Relaxed point defects in PrBi2AuO4 (P4/mmm)

Each is one defect in a periodic cell, named by the atoms that it adds and removes. Nearby atoms may have rearranged, and its site needn't be the most stable one. Unless it was free, the lattice is the bulk crystal's, which may come from another functional.

O in place of one Bi atom (Au8Bi15O33Pr8, charge -3), loosely relaxed in r2SCAN:
64
Lattice="-7.8768 -7.8768 0 7.8768 -7.8768 0 0 -7.8768 9.1464" pbc="T T T"
Pr 0.044 -11.811 0.02
Pr 3.933 -11.828 0.04
Pr -7.832 -7.884 0.02
Pr -3.944 -7.865 0.041
Pr -0.029 -7.898 0.019
Pr -0.029 -3.919 0.019
O 0.299 -13.785 1.221
O 2.005 -11.39 1.205
O -5.872 -8.303 1.207
O -3.705 -5.908 1.297
O -1.926 -11.998 1.521
O -3.817 -9.954 1.524
O -0.106 -9.848 1.51
O 4.06 -9.738 1.521
O 1.934 -7.897 1.468
O 5.95 -7.695 1.518
O -0.045 -5.908 1.475
O 3.791 -5.908 1.456
O 1.934 -3.918 1.469
O -0.106 -1.969 1.511
O -1.955 -7.93 1.579
O -1.955 -3.884 1.578
Bi -5.881 -9.852 2.565
Bi -1.948 -9.88 2.646
Bi 1.996 -9.841 2.562
Bi 5.927 -9.812 2.649
Bi -2.052 -5.907 2.559
Bi 1.916 -5.908 2.563
O 0.123 -13.792 2.665
Bi -2.089 -13.786 2.758
Au -0.007 -19.602 4.61
Au -3.987 -11.774 4.617
Au 3.968 -11.628 4.606
Au -3.905 -8.066 4.604
Au 0 -7.981 4.608
Au 3.889 -7.917 4.617
Au 0.021 -15.947 4.681
Au 0.028 -11.621 4.674
Bi -5.896 -13.785 6.492
Bi 1.96 -13.784 6.546
Bi -1.945 -17.718 6.553
Bi 1.977 -17.713 6.563
Bi -1.966 -13.785 6.576
Bi 5.947 -13.785 6.56
Bi -1.945 -9.852 6.554
Bi 1.975 -9.857 6.564
O 0.009 -21.662 7.608
O -1.953 -19.703 7.649
O 1.984 -19.736 7.586
O -5.892 -15.712 7.587
O 5.925 -15.746 7.648
O -3.942 -13.785 7.579
O 0.02 -13.785 7.648
O 3.966 -13.785 7.606
O -3.922 -17.733 7.669
O 0.025 -17.711 7.677
O 3.955 -17.714 7.668
O -1.961 -15.73 7.67
O 1.981 -15.715 7.676
O 1.983 -11.856 7.677
O -1.96 -11.841 7.67
O 0.024 -9.86 7.678
Pr -3.905 -19.706 9.14
Pr 3.971 -15.74 9.139

O in place of one Bi atom (Au8Bi15O33Pr8, charge +4, atomic moments summing to 0.8 μB), loosely relaxed in r2SCAN:
64
Lattice="-7.8768 -7.8768 0 7.8768 -7.8768 0 0 -7.8768 9.1464" pbc="T T T"
Pr 0.009 -15.772 0.088
Pr 0.008 -11.799 0.089
Pr 3.856 -11.822 0.133
Pr -4.021 -7.872 0.133
O 1.888 -7.735 1.322
O 1.889 -4.081 1.321
O -3.818 -5.908 1.4
O -1.986 -11.904 1.509
O -3.962 -9.98 1.477
O -0.097 -9.784 1.471
O 3.912 -9.713 1.478
O 5.89 -7.789 1.508
O -0.165 -5.907 1.519
O 3.849 -5.908 1.5
O -0.099 -2.033 1.471
O 1.936 -11.583 1.574
O -5.941 -8.114 1.565
O -2.033 -7.937 1.601
O -2.033 -3.878 1.6
O 0.022 -13.785 1.685
Bi -5.967 -10.063 2.491
Bi -2.011 -9.91 2.548
Bi 5.865 -9.782 2.548
Bi 1.91 -9.628 2.495
Bi 1.877 -5.907 2.481
Bi -2.199 -13.784 2.641
Bi -2.117 -5.907 2.562
O 0.419 -13.786 3.061
Au 2.046 -15.145 3.692
Au 2.05 -12.431 3.69
Au -3.994 -11.747 4.636
Au 3.876 -10.785 4.581
Au -4.002 -8.909 4.583
Au 3.882 -7.944 4.631
Au -0.177 -16.357 4.695
Au -0.172 -11.214 4.695
Bi 1.906 -13.784 6.532
Bi -2.109 -13.786 6.559
Bi 5.936 -13.787 6.636
Bi -2.006 -17.688 6.654
Bi 1.9 -17.745 6.655
Bi -5.911 -13.785 6.669
Bi -2.006 -9.884 6.654
Bi 1.9 -9.826 6.653
O -0.076 -13.785 7.525
O 3.925 -13.786 7.516
O -1.969 -19.71 7.641
O 1.912 -15.738 7.602
O 5.907 -15.739 7.641
O 1.913 -11.832 7.603
O 1.92 -19.728 7.721
O -3.975 -17.725 7.683
O 3.901 -17.722 7.685
O -5.956 -15.72 7.717
O -2.065 -15.734 7.653
O -4.005 -13.786 7.67
O -2.065 -11.838 7.653
O -0.046 -21.663 7.765
O -0.06 -17.741 7.757
O -0.06 -9.83 7.756
Pr -0.12 -15.717 9.127
Pr 3.916 -15.725 9.074
Pr -0.12 -11.852 9.127
Pr 3.916 -11.846 9.073

O in place of one Bi atom (Au8Bi15O33Pr8, charge +2, atomic moments summing to 0.8 μB), loosely relaxed in r2SCAN:
64
Lattice="-7.8768 -7.8768 0 7.8768 -7.8768 0 0 -7.8768 9.1464" pbc="T T T"
Pr -0.125 -7.853 0.015
Pr -0.124 -3.964 0.014
Pr 0 -15.777 0.062
Pr 0.001 -11.793 0.062
Pr 3.845 -11.811 0.098
Pr -4.031 -7.882 0.098
O 1.917 -11.513 1.406
O -5.959 -8.182 1.405
O 1.883 -7.76 1.37
O -3.841 -5.908 1.365
O 1.884 -4.057 1.37
O -1.986 -11.909 1.497
O -3.947 -9.974 1.494
O -0.127 -9.786 1.497
O 3.928 -9.72 1.494
O 5.891 -7.786 1.498
O 3.849 -5.909 1.507
O -0.127 -2.03 1.499
O 0.041 -13.785 1.646
O -2.053 -7.929 1.6
O -0.168 -5.907 1.557
O -2.054 -3.887 1.599
Bi -5.955 -9.992 2.503
Bi 1.921 -9.701 2.502
Bi 1.903 -5.909 2.509
Bi -2.179 -13.785 2.646
Bi -2.027 -9.924 2.571
Bi 5.85 -9.77 2.572
Bi -2.157 -5.908 2.571
O 0.467 -13.787 3.022
Au 2.135 -15.139 3.707
Au 2.132 -12.434 3.704
Au -3.995 -11.76 4.601
Au 3.875 -7.931 4.6
Au -0.208 -16.22 4.689
Au -0.203 -11.345 4.689
Au 4.012 -10.935 4.66
Au -3.859 -8.761 4.662
Bi -2.012 -17.675 6.637
Bi 1.911 -17.707 6.635
Bi -5.902 -13.786 6.616
Bi -2.092 -13.785 6.569
Bi 1.872 -13.785 6.581
Bi 5.895 -13.786 6.629
Bi -2.01 -9.896 6.639
Bi 1.912 -9.862 6.635
O -1.99 -19.714 7.648
O 5.887 -15.734 7.65
O -0.116 -13.785 7.63
O 3.914 -13.786 7.569
O -0.055 -21.663 7.734
O 1.909 -19.726 7.653
O -3.99 -17.728 7.688
O -0.068 -17.74 7.735
O 3.887 -17.719 7.688
O 1.897 -15.761 7.661
O -5.968 -15.722 7.653
O -2.065 -15.747 7.665
O -4.011 -13.785 7.651
O -2.065 -11.824 7.666
O 1.898 -11.81 7.66
O -0.067 -9.831 7.736
Pr 3.905 -15.739 9.097
Pr 3.905 -11.832 9.097

O in place of one Bi atom (Au8Bi15O33Pr8, charge -2, atomic moments summing to 0.8 μB), loosely relaxed in r2SCAN:
64
Lattice="-7.8768 -7.8768 0 7.8768 -7.8768 0 0 -7.8768 9.1464" pbc="T T T"
Pr -3.914 -11.824 -0.001
Pr 3.931 -11.832 0.036
Pr -3.946 -7.862 0.036
Pr -0.028 -7.896 0.009
Pr 3.962 -7.869 -0.001
Pr -0.028 -3.921 0.008
O 1.998 -11.367 1.181
O -5.88 -8.328 1.181
O -3.715 -5.909 1.301
O 0.467 -13.785 1.386
O -1.892 -12.057 1.499
O -3.801 -9.965 1.528
O -0.121 -9.852 1.502
O 4.076 -9.728 1.527
O 1.926 -7.89 1.468
O 5.985 -7.636 1.5
O -0.067 -5.908 1.458
O 3.781 -5.908 1.501
O 1.926 -3.926 1.467
O -0.121 -1.965 1.502
O -1.964 -7.929 1.576
O -1.964 -3.888 1.574
Bi 1.994 -9.827 2.55
Bi -5.884 -9.868 2.55
Bi -2.069 -5.909 2.584
Bi 1.859 -5.908 2.575
O 0.248 -13.785 2.739
Bi -1.943 -9.85 2.653
Bi 5.933 -9.845 2.653
Bi -2.215 -13.785 2.755
Au -0.02 -19.633 4.611
Au 0.082 -15.857 4.606
Au -4.007 -11.811 4.609
Au 0.087 -11.716 4.604
Au 3.97 -11.674 4.596
Au -3.899 -8.013 4.599
Au -0.023 -7.939 4.61
Au 3.863 -7.881 4.614
Bi -5.898 -13.786 6.504
Bi -1.966 -17.725 6.551
Bi 1.981 -17.711 6.563
Bi -1.973 -13.787 6.564
Bi 1.963 -13.784 6.554
Bi 5.941 -13.785 6.562
Bi 1.981 -9.859 6.563
Bi -1.966 -9.844 6.551
O -1.959 -19.677 7.648
O 1.978 -19.722 7.577
O 5.917 -15.77 7.649
O -5.899 -15.726 7.578
O -3.952 -13.786 7.585
O 0.011 -13.786 7.646
O 3.982 -13.785 7.643
O -0.003 -21.662 7.674
O -3.924 -17.736 7.657
O 0.02 -17.722 7.673
O 3.952 -17.712 7.657
O -1.963 -15.739 7.663
O 1.983 -15.725 7.681
O -1.963 -11.833 7.661
O 1.983 -11.845 7.681
O 0.02 -9.848 7.672
Pr 0.044 -19.673 9.141
Pr -7.833 -15.774 9.141

O in place of one Au atom (Au7Bi16O33Pr8, charge +1), relaxed in r2SCAN:
64
Lattice="-7.8768 -7.8768 0 7.8768 -7.8768 0 0 -7.8768 9.1464" pbc="T T T"
Pr 3.894 -7.867 0.003
Pr 7.829 -7.87 0.047
Pr -0.012 -3.92 0.015
Pr 3.867 -3.924 0.012
O -2.012 -7.887 1.425
O -0.062 -5.906 1.445
O -0.041 -13.774 1.531
O -2.014 -11.833 1.454
O 1.928 -11.789 1.513
O -4.002 -9.832 1.52
O -0.03 -9.831 1.463
O 3.891 -9.836 1.5
O -5.952 -7.871 1.522
O 1.908 -7.874 1.464
O 5.851 -7.868 1.544
O -4.024 -5.902 1.47
O 3.912 -5.899 1.492
O 1.93 -3.957 1.482
O -2.024 -3.889 1.453
O -0.07 -1.953 1.538
Bi -1.971 -9.862 2.528
Bi -1.999 -5.866 2.516
Bi 1.96 -13.767 2.598
Bi -2.03 -13.738 2.568
Bi 5.848 -9.859 2.561
Bi 1.935 -9.827 2.569
Bi 1.932 -5.874 2.556
Bi -5.88 -9.768 2.651
O 2.708 -16.002 4.5
Au -4.036 -11.869 4.574
Au 3.923 -11.914 4.567
Au -0.154 -11.71 4.573
Au -3.189 -7.913 4.564
Au 3.647 -7.817 4.587
Au -0.507 -7.734 4.568
Au -0.094 -4.294 4.565
Bi 1.991 -17.682 6.506
Bi 1.964 -13.762 6.543
Bi -2.03 -17.739 6.579
Bi -5.943 -13.76 6.576
Bi -2.028 -13.738 6.575
Bi 5.874 -13.741 6.622
Bi -1.975 -9.869 6.608
Bi 1.938 -9.83 6.561
O -3.978 -17.713 7.638
O -0.045 -17.714 7.589
O 3.886 -17.72 7.636
O 1.943 -15.754 7.601
O -2.013 -15.749 7.6
O -3.96 -13.778 7.648
O -0.02 -13.773 7.603
O 1.932 -11.789 7.623
O -0.049 -21.661 7.686
O 1.932 -19.705 7.653
O -2.021 -19.637 7.691
O -5.965 -15.754 7.668
O 5.864 -15.761 7.701
O 3.864 -13.77 7.679
O -2.011 -11.842 7.689
O -0.026 -9.83 7.664
Pr -0.014 -19.677 9.131
Pr 3.87 -19.682 9.137
Pr -3.983 -15.744 9.134
Pr -0.039 -15.745 9.085

O in place of one Au atom (Au7Bi16O33Pr8, charge -1), loosely relaxed in r2SCAN:
64
Lattice="-7.8768 -7.8768 0 7.8768 -7.8768 0 0 -7.8768 9.1464" pbc="T T T"
Pr 0.006 -15.745 0.042
Pr 3.952 -11.801 0.038
Pr 3.933 -7.887 0.023
Pr -0.013 -3.941 0.023
O 0.016 -9.832 1.411
O 3.782 -9.841 1.395
O -1.957 -7.863 1.401
O -1.967 -4.071 1.403
O -0.041 -13.788 1.508
O 1.936 -11.878 1.503
O -1.964 -11.789 1.504
O -3.917 -9.837 1.509
O -5.911 -7.913 1.497
O 1.946 -7.829 1.48
O -4.004 -5.939 1.494
O 0.041 -5.923 1.475
O 3.957 -5.888 1.479
O 1.981 -3.897 1.478
O 5.896 -7.866 1.59
O -0.005 -1.968 1.595
Bi 1.977 -9.828 2.543
Bi -1.957 -5.889 2.543
Bi 1.983 -13.769 2.572
Bi -1.991 -13.717 2.596
Bi -5.849 -9.861 2.591
Bi -1.935 -9.801 2.564
Bi 1.972 -5.904 2.581
Bi 6.051 -9.69 2.8
O -0.881 -16.624 4.564
Au 3.916 -11.918 4.561
Au -3.883 -11.773 4.563
Au -0.072 -11.804 4.565
Au -3.829 -7.947 4.552
Au 3.651 -7.871 4.569
Au -0.019 -7.849 4.575
Au -0.026 -4.194 4.564
Bi -1.827 -17.579 6.347
Bi 2.032 -17.739 6.535
Bi -5.906 -13.781 6.549
Bi -1.983 -13.718 6.534
Bi 1.988 -13.766 6.553
Bi 5.921 -13.77 6.584
Bi -1.932 -9.804 6.564
Bi 1.984 -9.829 6.582
O 0.013 -17.725 7.542
O -1.966 -15.744 7.547
O 1.984 -19.657 7.646
O 3.967 -17.715 7.617
O 1.973 -15.784 7.622
O -3.905 -13.769 7.645
O -0.019 -13.784 7.621
O 3.889 -13.812 7.631
O 1.947 -11.872 7.63
O -1.959 -11.792 7.625
O 0.05 -21.679 7.659
O -1.962 -19.817 7.719
O -4.054 -17.717 7.702
O -5.925 -15.714 7.653
O 5.922 -15.743 7.727
O 0.028 -9.835 7.718
Pr -0.011 -19.692 9.108
Pr -3.939 -15.764 9.103
Pr 0.009 -15.743 9.087
Pr 3.956 -11.795 9.09

One interstitial O atom (Au16Bi32O65Pr16, charge -2), relaxed in r2SCAN:
129
Lattice="7.8768 7.8768 -9.1464 7.8768 -7.8768 -9.1464 -7.8768 7.8768 -9.1464" pbc="T T T"
Bi 5.91 5.912 -24.853
Bi 9.845 5.849 -24.818
Bi 5.85 9.847 -24.82
Bi 5.905 5.905 -20.879
O 4.105 1.97 -19.825
O 7.895 1.969 -19.761
O 11.795 1.968 -19.762
O 9.846 3.947 -19.791
O 5.925 3.957 -19.802
O 1.97 4.102 -19.831
O 3.958 5.924 -19.797
O 7.887 5.92 -19.779
O 1.969 7.893 -19.765
O 5.92 7.886 -19.783
O 3.947 9.846 -19.785
O 1.968 11.795 -19.765
Pr 0.055 0.055 -18.293
Pr 3.879 0.057 -18.291
O 1.968 1.962 -18.293
Pr 0.055 3.883 -18.294
Pr 3.883 3.884 -18.293
Pr 7.868 3.951 -18.293
Pr 3.951 7.869 -18.293
O 1.967 -0.166 -16.751
O 5.922 -0.016 -16.783
O 9.845 -0.008 -16.795
O 13.767 -0.017 -16.784
O -0.169 1.97 -16.761
O 4.104 1.972 -16.76
O 7.895 1.97 -16.824
O 11.795 1.97 -16.825
O 9.846 3.95 -16.794
O 5.925 3.959 -16.784
O 1.969 4.106 -16.757
O -0.021 5.924 -16.789
O 3.958 5.925 -16.788
O 7.887 5.921 -16.806
O 1.969 7.896 -16.821
O 5.92 7.888 -16.801
O -0.01 9.846 -16.8
O 3.947 9.847 -16.799
O 1.968 11.798 -16.821
O -0.021 13.768 -16.789
Bi 1.967 1.971 -16.002
Bi 5.904 -1.964 -15.706
Bi 9.846 -1.977 -15.704
Bi 5.963 1.972 -15.673
Bi 9.845 1.971 -15.715
Bi -1.967 5.906 -15.707
Bi 5.906 5.907 -15.705
Bi 1.969 5.967 -15.673
Bi -1.979 9.848 -15.705
Bi 1.969 9.847 -15.716
Au 0.001 0.014 -13.715
Au 3.933 0.013 -13.714
Au 7.894 0.012 -13.718
Au 11.8 0.014 -13.719
Au 0.004 3.925 -13.714
Au 3.931 3.928 -13.715
Au 7.894 3.924 -13.718
Au 11.8 3.925 -13.719
Au 0.015 7.89 -13.72
Au 3.92 7.891 -13.721
Au 0.016 11.801 -13.72
Au 3.922 11.803 -13.721
Bi 9.845 -1.912 -11.767
Bi 1.967 1.968 -11.763
Bi 9.845 5.846 -11.768
Bi -1.913 9.845 -11.766
Bi 5.85 9.844 -11.767
Bi 1.968 -1.96 -11.735
Bi 5.909 -1.973 -11.734
Bi -1.96 1.968 -11.735
Bi 5.896 1.968 -11.736
Bi 9.845 1.967 -11.724
Bi -1.974 5.91 -11.733
Bi 1.967 5.897 -11.736
Bi 5.909 5.909 -11.734
Bi 1.968 9.844 -11.724
O 7.709 -5.909 -10.68
O 5.89 -3.921 -10.656
O 7.856 -1.954 -10.651
O 7.856 5.89 -10.651
O -5.909 7.708 -10.686
O -1.954 7.858 -10.655
O 5.89 7.857 -10.656
O 3.928 -1.958 -10.633
O 1.969 0.008 -10.648
O 5.894 0.008 -10.638
O 0.008 1.969 -10.642
O 3.929 1.969 -10.643
O 7.866 1.968 -10.64
O -1.958 3.928 -10.637
O 1.969 3.929 -10.648
O 5.894 3.928 -10.639
O -3.92 5.891 -10.65
O 0.009 5.895 -10.633
O 3.928 5.895 -10.634
O 1.968 7.866 -10.645
Pr 3.946 -3.926 -9.147
Pr 0.006 0.007 -9.146
Pr 3.931 0.007 -9.147
Pr 7.863 -0.009 -9.147
Pr -3.927 3.947 -9.146
Pr 0.006 3.933 -9.146
Pr 3.931 3.933 -9.147
Pr 7.863 3.947 -9.147
Pr -0.01 7.865 -9.146
Pr 3.946 7.864 -9.147
O 3.928 -1.956 -7.661
O 5.894 0.011 -7.656
O 0.008 1.971 -7.65
O 3.93 1.971 -7.651
O -1.958 3.931 -7.655
O 5.894 3.93 -7.656
O 0.009 5.897 -7.659
O 3.928 5.896 -7.66
O 5.89 -3.918 -7.638
O 1.969 0.01 -7.645
O 1.969 3.932 -7.645
O -3.92 5.893 -7.642
Bi 1.97 -1.957 -6.557
Bi -1.958 1.971 -6.558
Bi 1.97 1.972 -6.53
Au 0.005 0.014 -4.578
Au 3.933 0.014 -4.578
Au 0.006 3.926 -4.579
Au 3.934 3.926 -4.579
Bi 1.969 1.967 -2.291
